Relaxed structures from a DFT study of one Na atom on free-standing pristine monolayer h-BN, at 4% biaxial tension

They can include metastable forms and reference structures, such as a clean host or a free molecule. Learned potentials proposed many of the starting structures, and made any amorphous part.

A slab (B36N36Na, net moment 1 μB), relaxed in r2SCAN+rVV10:
73
Lattice="15.5963 0 0 -7.7981 13.5068 0 0 0 14" pbc="T T F"
N 1.316 0.761 5.225
N 3.916 0.761 5.228
N 6.515 0.761 5.229
N 9.114 0.761 5.228
N 11.714 0.761 5.225
N 14.313 0.761 5.223
B 0.019 1.513 5.223
B 2.617 1.512 5.228
B 5.216 1.512 5.229
B 7.815 1.512 5.229
B 10.413 1.512 5.228
B 13.011 1.513 5.223
N 0.017 3.012 5.225
N 2.616 3.013 5.228
N 5.215 3.013 5.229
N 7.815 3.013 5.229
N 10.414 3.013 5.228
N 13.013 3.013 5.225
B -1.283 3.763 5.226
B 1.317 3.763 5.227
B 3.916 3.763 5.229
B 6.515 3.763 5.229
B 9.114 3.763 5.229
B 11.713 3.763 5.227
N -1.283 5.263 5.228
N 1.317 5.263 5.228
N 3.916 5.264 5.229
N 6.515 5.263 5.229
N 9.114 5.264 5.229
N 11.714 5.263 5.228
B -2.583 6.014 5.228
B 0.017 6.014 5.229
B 2.616 6.014 5.229
B 5.216 6.014 5.229
B 7.815 6.014 5.229
B 10.414 6.014 5.229
N -2.583 7.515 5.229
N 0.017 7.515 5.229
N 2.616 7.515 5.229
N 5.215 7.515 5.229
N 7.815 7.514 5.229
N 10.414 7.515 5.229
B -3.882 8.265 5.229
B -1.283 8.265 5.229
B 1.316 8.265 5.229
B 3.916 8.265 5.229
B 6.515 8.264 5.229
B 9.114 8.265 5.229
N -3.883 9.766 5.229
N -1.283 9.766 5.229
N 1.317 9.766 5.229
N 3.916 9.766 5.228
N 6.515 9.765 5.228
N 9.114 9.766 5.228
B -5.182 10.516 5.229
B -2.583 10.516 5.229
B 0.017 10.516 5.229
B 2.616 10.516 5.229
B 5.215 10.515 5.228
B 7.815 10.515 5.227
N -5.182 12.017 5.228
N -2.583 12.017 5.229
N 0.017 12.017 5.229
N 2.616 12.017 5.228
N 5.216 12.017 5.224
N 7.815 12.017 5.224
B -6.481 12.767 5.226
B -3.882 12.767 5.229
B -1.283 12.767 5.229
B 1.316 12.767 5.229
B 3.915 12.767 5.226
B 6.515 12.765 5.222
Na 14.251 0.672 8.778

A slab (B36N36Na, net moment 1 μB), relaxed in r2SCAN+rVV10:
73
Lattice="15.5963 0 0 -7.7981 13.5068 0 0 0 14" pbc="T T F"
N 1.298 0.75 5.212
N 3.898 0.751 5.213
N 6.497 0.751 5.216
N 9.096 0.751 5.217
N 11.696 0.751 5.216
N 14.295 0.751 5.213
B -0.004 1.502 5.211
B 2.6 1.502 5.211
B 5.198 1.501 5.216
B 7.797 1.501 5.217
B 10.396 1.501 5.217
B 12.994 1.502 5.215
N -0.002 3.002 5.212
N 2.598 3.002 5.213
N 5.198 3.002 5.216
N 7.797 3.002 5.217
N 10.396 3.002 5.217
N 12.995 3.002 5.216
B -1.302 3.753 5.215
B 1.298 3.753 5.214
B 3.899 3.753 5.215
B 6.498 3.752 5.217
B 9.096 3.752 5.217
B 11.695 3.752 5.217
N -1.301 5.253 5.216
N 1.298 5.253 5.216
N 3.898 5.253 5.216
N 6.497 5.253 5.217
N 9.096 5.253 5.217
N 11.696 5.253 5.217
B -2.601 6.003 5.217
B -0.002 6.003 5.217
B 2.598 6.003 5.217
B 5.198 6.003 5.217
B 7.797 6.003 5.217
B 10.396 6.003 5.217
N -2.601 7.504 5.217
N -0.001 7.504 5.217
N 2.598 7.504 5.217
N 5.198 7.504 5.217
N 7.797 7.504 5.217
N 10.396 7.504 5.217
B -3.9 8.254 5.217
B -1.301 8.254 5.217
B 1.298 8.254 5.217
B 3.898 8.254 5.217
B 6.497 8.254 5.217
B 9.097 8.254 5.217
N -3.901 9.755 5.216
N -1.301 9.755 5.217
N 1.298 9.755 5.217
N 3.898 9.755 5.217
N 6.497 9.755 5.216
N 9.097 9.755 5.216
B -5.2 10.504 5.215
B -2.601 10.505 5.217
B -0.001 10.505 5.217
B 2.598 10.505 5.217
B 5.198 10.505 5.217
B 7.797 10.504 5.215
N -5.2 12.006 5.213
N -2.601 12.006 5.216
N -0.001 12.006 5.217
N 2.598 12.006 5.217
N 5.198 12.006 5.216
N 7.797 12.006 5.213
B -6.5 12.754 5.211
B -3.9 12.756 5.214
B -1.301 12.757 5.217
B 1.298 12.757 5.217
B 3.898 12.757 5.217
B 6.497 12.756 5.214
Na 1.299 0.749 8.79

A slab (B36N36Na, net moment 1 μB), relaxed in r2SCAN+rVV10:
73
Lattice="15.5963 0 0 -7.7981 13.5068 0 0 0 14" pbc="T T F"
N 1.291 0.755 5.217
N 3.89 0.755 5.219
N 6.489 0.755 5.222
N 9.089 0.755 5.222
N 11.688 0.755 5.221
N 14.287 0.755 5.217
B -0.011 1.507 5.215
B 2.592 1.507 5.217
B 5.191 1.506 5.221
B 7.789 1.506 5.222
B 10.388 1.506 5.222
B 12.987 1.506 5.22
N -0.009 3.006 5.217
N 2.59 3.006 5.218
N 5.19 3.006 5.221
N 7.789 3.006 5.222
N 10.388 3.006 5.222
N 12.987 3.006 5.221
B -1.31 3.757 5.22
B 1.291 3.757 5.219
B 3.891 3.757 5.221
B 6.49 3.757 5.222
B 9.089 3.757 5.222
B 11.688 3.757 5.222
N -1.309 5.257 5.221
N 1.291 5.257 5.221
N 3.89 5.257 5.221
N 6.489 5.257 5.222
N 9.089 5.257 5.222
N 11.688 5.257 5.222
B -2.609 6.008 5.222
B -0.009 6.008 5.222
B 2.59 6.008 5.222
B 5.19 6.008 5.222
B 7.789 6.008 5.222
B 10.388 6.008 5.222
N -2.609 7.508 5.222
N -0.009 7.508 5.222
N 2.59 7.508 5.222
N 5.19 7.508 5.222
N 7.789 7.508 5.222
N 10.388 7.508 5.222
B -3.908 8.259 5.222
B -1.309 8.259 5.222
B 1.291 8.259 5.222
B 3.89 8.259 5.222
B 6.489 8.259 5.222
B 9.089 8.258 5.222
N -3.908 9.759 5.222
N -1.309 9.76 5.222
N 1.291 9.76 5.222
N 3.89 9.76 5.222
N 6.489 9.759 5.221
N 9.089 9.759 5.221
B -5.208 10.509 5.221
B -2.609 10.51 5.222
B -0.009 10.51 5.222
B 2.59 10.51 5.222
B 5.19 10.51 5.222
B 7.789 10.509 5.221
N -5.208 12.01 5.219
N -2.609 12.011 5.222
N -0.009 12.011 5.222
N 2.59 12.011 5.222
N 5.19 12.011 5.221
N 7.789 12.01 5.218
B -6.508 12.759 5.217
B -3.908 12.761 5.221
B -1.309 12.761 5.222
B 1.291 12.761 5.222
B 3.89 12.761 5.222
B 6.489 12.761 5.219
Na 1.209 0.794 8.785
